Relaxed structures from a DFT study of the (21-32) twin boundary in hcp Hf

They can include metastable forms and reference structures, such as a clean host or a free molecule. Learned potentials proposed many of the starting structures, and made any amorphous part.

One form of the boundary (Hf52), relaxed in r2SCAN:
{"group": "P2_1/c", "cell": {"a": 8.148, "b": 25.303, "c": 5.975, "beta": 108.24}, "sites": [["Hf", "4e", 0.0396, 0.0135, 0.7677], ["Hf", "4e", 0.083, 0.7041, 0.2498], ["Hf", "4e", 0.0983, 0.1043, 0.1317], ["Hf", "4e", 0.151, 0.6738, 0.7624], ["Hf", "4e", 0.1756, 0.1361, 0.6667], ["Hf", "4e", 0.1985, 0.5878, 0.1252], ["Hf", "4e", 0.2251, 0.2262, 0.0726], ["Hf", "4e", 0.2878, 0.5616, 0.6652], ["Hf", "4e", 0.334, 0.0291, 0.541], ["Hf", "4e", 0.3975, 0.7486, 0.1768], ["Hf", "4e", 0.4251, 0.0485, 0.0843], ["Hf", "4e", 0.4572, 0.6545, 0.4916], ["Hf", "4e", 0.4656, 0.1422, 0.4562]]}

One form of the boundary (Hf56), relaxed in r2SCAN:
{"group": "P2_1", "cell": {"a": 5.975, "b": 27.298, "c": 8.148, "beta": 108.24}, "sites": [["Hf", "2a", 0.0139, 0.0672, 0.7949], ["Hf", "2a", 0.027, 0.9099, 0.9855], ["Hf", "2a", 0.0526, 0.5166, 0.8766], ["Hf", "2a", 0.0575, 0.6778, 0.0493], ["Hf", "2a", 0.1064, 0.9617, 0.6608], ["Hf", "2a", 0.1202, 0.3165, 0.8467], ["Hf", "2a", 0.1231, 0.1652, 0.627], ["Hf", "2a", 0.1304, 0.6162, 0.7431], ["Hf", "2a", 0.1331, 0.7947, 0.8886], ["Hf", "2a", 0.1847, 0.2752, 0.5221], ["Hf", "2a", 0.196, 0.8513, 0.5323], ["Hf", "2a", 0.2015, 0.423, 0.7212], ["Hf", "2a", 0.2393, 0.1963, 0.3023], ["Hf", "2a", 0.2435, 0.714, 0.6806], ["Hf", "2a", 0.2507, 0.0549, 0.4969], ["Hf", "2a", 0.2662, 0.3806, 0.3864], ["Hf", "2a", 0.2828, 0.746, 0.344], ["Hf", "2a", 0.288, 0.5279, 0.582], ["Hf", "2a", 0.3246, 0.1014, 0.1616], ["Hf", "2a", 0.3347, 0.9465, 0.3666], ["Hf", "2a", 0.357, 0.4846, 0.2525], ["Hf", "2a", 0.3823, 0.6364, 0.4371], ["Hf", "2a", 0.407, 0.9961, 0.0375], ["Hf", "2a", 0.4172, 0.8426, 0.2292], ["Hf", "2a", 0.4174, 0.2924, 0.2281], ["Hf", "2a", 0.448, 0.2172, 0.9427], ["Hf", "2a", 0.4501, 0.5925, 0.1232], ["Hf", "2a", 0.4859, 0.8912, 0.8994]]}

One form of the boundary (Hf56), relaxed in r2SCAN:
{"group": "P2_1/m", "cell": {"a": 5.975, "b": 27.259, "c": 8.148, "beta": 108.24}, "sites": [["Hf", "2e", 0.1006, 0.75, 0.3289], ["Hf", "2e", 0.267, 0.75, 0.0155], ["Hf", "2e", 0.3638, 0.25, 0.6168], ["Hf", "2e", 0.4189, 0.75, 0.6917], ["Hf", "4f", 0.0203, 0.1494, 0.5786], ["Hf", "4f", 0.0583, 0.1971, 0.2683], ["Hf", "4f", 0.0764, 0.0488, 0.422], ["Hf", "4f", 0.1448, 0.0942, 0.0904], ["Hf", "4f", 0.16, 0.5564, 0.2887], ["Hf", "4f", 0.2316, 0.513, 0.9566], ["Hf", "4f", 0.2613, 0.6594, 0.1683], ["Hf", "4f", 0.2815, 0.1929, 0.9521], ["Hf", "4f", 0.3246, 0.6196, 0.8301], ["Hf", "4f", 0.3746, 0.08, 0.7964], ["Hf", "4f", 0.4616, 0.5257, 0.6642], ["Hf", "4f", 0.4755, 0.1364, 0.469]]}

One form of the boundary (Hf106), relaxed in r2SCAN:
106
Lattice="5.9747 0 0 -0.8743 15.4771 0 0 0 25.9603" pbc="T T T"
Hf 0.602 6.919 0.029
Hf 3.59 7.566 0.534
Hf 0.213 15.29 0.616
Hf -0.228 9.829 0.716
Hf 3.193 2.119 0.988
Hf 2.719 10.449 1.404
Hf 0.217 2.811 1.667
Hf 4.883 12.666 1.715
Hf 2.381 5.028 1.978
Hf 1.907 13.358 2.393
Hf 5.329 5.648 2.665
Hf 4.888 0.187 2.765
Hf 1.511 7.912 2.847
Hf 4.498 8.558 3.353
Hf 1.951 0.864 3.463
Hf 0.582 10.853 3.745
Hf 4.092 3.088 3.926
Hf 3.542 11.516 4.283
Hf -0.307 13.783 4.481
Hf 1.133 3.712 4.589
Hf 3.121 6.057 5.085
Hf 2.584 14.505 5.319
Hf 0.139 6.852 5.397
Hf 2.448 8.948 5.612
Hf 5.821 0.953 5.672
Hf -0.515 9.608 6.382
Hf 2.889 1.996 6.595
Hf 1.496 12.019 6.612
Hf 5.05 4.41 6.722
Hf 4.507 12.605 6.819
Hf 0.294 2.175 8.181
Hf 1.976 4.813 8.181
Hf 4.157 7.134 8.181
Hf 1.138 7.781 8.181
Hf 3.088 10.125 8.181
Hf 0.538 14.809 8.181
Hf 3.482 15.23 8.181
Hf 4.507 12.605 9.543
Hf 5.05 4.41 9.64
Hf 1.496 12.019 9.75
Hf 2.889 1.996 9.767
Hf -0.515 9.608 9.98
Hf 5.821 0.953 10.69
Hf 2.448 8.948 10.749
Hf 0.139 6.852 10.965
Hf 2.584 14.505 11.043
Hf 3.121 6.057 11.277
Hf 1.133 3.712 11.772
Hf -0.307 13.783 11.881
Hf 3.542 11.516 12.079
Hf 4.092 3.088 12.435
Hf 0.582 10.853 12.617
Hf 1.951 0.864 12.899
Hf 4.498 8.558 13.009
Hf 1.511 7.912 13.514
Hf 4.888 0.187 13.596
Hf 5.329 5.648 13.696
Hf 1.907 13.358 13.968
Hf 2.381 5.028 14.384
Hf 4.883 12.666 14.647
Hf 0.217 2.811 14.695
Hf 2.719 10.449 14.958
Hf 3.193 2.119 15.373
Hf -0.228 9.829 15.646
Hf 0.213 15.29 15.746
Hf 3.59 7.566 15.828
Hf 0.602 6.919 16.333
Hf 3.15 14.613 16.443
Hf 4.518 4.624 16.725
Hf 1.008 12.39 16.907
Hf 1.558 3.961 17.263
Hf 5.407 1.694 17.461
Hf 3.968 11.765 17.569
Hf 1.979 9.42 18.065
Hf 2.517 0.972 18.299
Hf 4.961 8.625 18.377
Hf 2.652 6.529 18.593
Hf -0.721 14.524 18.652
Hf 5.615 5.869 19.362
Hf 3.605 3.458 19.592
Hf 2.211 13.481 19.575
Hf 0.05 11.068 19.702
Hf 0.593 2.872 19.799
Hf 1.619 0.247 21.161
Hf 4.562 0.668 21.161
Hf 2.012 5.352 21.161
Hf 3.962 7.696 21.161
Hf 0.943 8.343 21.161
Hf 3.125 10.664 21.161
Hf 4.807 13.302 21.161
Hf 0.593 2.872 22.523
Hf 0.05 11.068 22.62
Hf 3.605 3.458 22.73
Hf 2.211 13.481 22.747
Hf 5.615 5.869 22.96
Hf 2.652 6.529 23.729
Hf -0.721 14.524 23.67
Hf 4.961 8.625 23.945
Hf 2.517 0.972 24.023
Hf 1.979 9.42 24.257
Hf 3.968 11.765 24.753
Hf 5.407 1.694 24.861
Hf 1.558 3.961 25.059
Hf 1.008 12.39 25.415
Hf 4.518 4.624 25.597
Hf 3.15 14.613 25.879

The cleaved cell (Hf52, net moment 2.2 μB), relaxed in r2SCAN:
52
Lattice="5.9747 0 0 2.5502 7.7385 0 0 0 38.3028" pbc="T T F"
Hf 6.899 5.418 6.978
Hf 3.853 4.504 7.471
Hf 1.668 2.425 7.733
Hf 4.581 1.689 8.359
Hf 5.156 7.125 8.665
Hf 8.123 6.619 9.333
Hf 6.02 4.281 9.579
Hf 3.026 3.611 10.211
Hf 0.863 1.413 10.534
Hf 3.83 0.688 11.213
Hf 4.263 6.175 11.566
Hf 7.262 5.497 12.196
Hf 5.104 3.244 12.505
Hf 2.123 2.6 13.126
Hf 5.977 0.303 13.461
Hf 5.549 7.4 14.152
Hf 3.438 5.151 14.495
Hf 6.439 4.443 15.028
Hf 4.251 2.211 15.346
Hf 1.268 1.522 16.054
Hf 7.618 6.959 16.42
Hf 4.64 6.357 17.191
Hf 2.603 4.136 17.353
Hf 5.676 3.494 17.73
Hf 3.358 1.129 18.189
Hf 0.248 0.563 18.98
Hf 6.89 5.912 19.528
Hf 1.578 2.986 19.985
Hf 4.569 2.973 20.27
Hf 3.907 5.911 20.705
Hf 3.255 0.553 21.258
Hf 0.391 1.124 22.052
Hf 2.697 3.484 22.523
Hf 5.6 4.129 22.896
Hf 7.635 6.35 23.042
Hf 4.644 6.952 23.824
Hf 4.275 1.517 24.181
Hf 1.279 2.192 24.915
Hf 3.452 4.44 25.229
Hf 6.424 5.133 25.729
Hf 2.554 7.378 26.08
Hf 2.985 0.297 26.758
Hf 5.106 2.574 27.12
Hf 2.137 3.3 27.787
Hf 4.327 5.477 28.082
Hf 7.308 6.155 28.713
Hf 0.874 0.758 28.97
Hf 3.881 1.261 29.657
Hf 5.868 3.568 29.968
Hf 2.956 4.311 30.574
Hf 5.135 6.391 30.828
Hf 8.176 7.293 31.325

The cleaved cell (Hf52, net moment 1.2 μB), relaxed in r2SCAN:
52
Lattice="5.9747 0 0 2.5502 7.7385 0 0 0 38.3028" pbc="T T F"
Hf 3.09 7.41 7.066
Hf 6.773 5.41 7.34
Hf 3.705 4.665 7.913
Hf 1.56 2.376 8.241
Hf 4.644 1.692 8.759
Hf 5.144 7.158 9.161
Hf 2.155 6.541 9.768
Hf 5.978 4.265 10.044
Hf 2.98 3.564 10.684
Hf 0.799 1.382 11.035
Hf 3.812 0.676 11.701
Hf 4.245 6.15 12.044
Hf 7.232 5.471 12.654
Hf 5.078 3.222 12.988
Hf 2.103 2.57 13.612
Hf 5.953 0.285 13.943
Hf 5.519 7.376 14.63
Hf 3.405 5.134 14.972
Hf 6.403 4.432 15.509
Hf 4.228 2.188 15.829
Hf 1.246 1.516 16.534
Hf 7.607 6.952 16.889
Hf 4.626 6.348 17.649
Hf 2.58 4.133 17.828
Hf 5.637 3.469 18.217
Hf 3.337 1.107 18.678
Hf 0.218 0.535 19.465
Hf 6.858 5.868 20.017
Hf 1.595 2.954 20.434
Hf 4.587 2.946 20.786
Hf 3.879 5.887 21.151
Hf 3.263 0.511 21.749
Hf 0.399 1.125 22.537
Hf 2.678 3.485 22.992
Hf 5.595 4.17 23.355
Hf 7.654 6.365 23.563
Hf 4.665 6.962 24.341
Hf 4.269 1.535 24.657
Hf 1.266 2.205 25.364
Hf 3.447 4.426 25.716
Hf 6.43 5.148 26.222
Hf 2.559 7.399 26.576
Hf 2.969 0.363 27.265
Hf 5.144 2.553 27.634
Hf 2.164 3.253 28.287
Hf 4.331 5.521 28.539
Hf 7.313 6.147 29.112
Hf 0.838 0.669 29.551
Hf 3.722 1.363 30.072
Hf 5.878 3.662 30.405
Hf 2.95 4.432 30.969
Hf 5.282 6.402 31.236
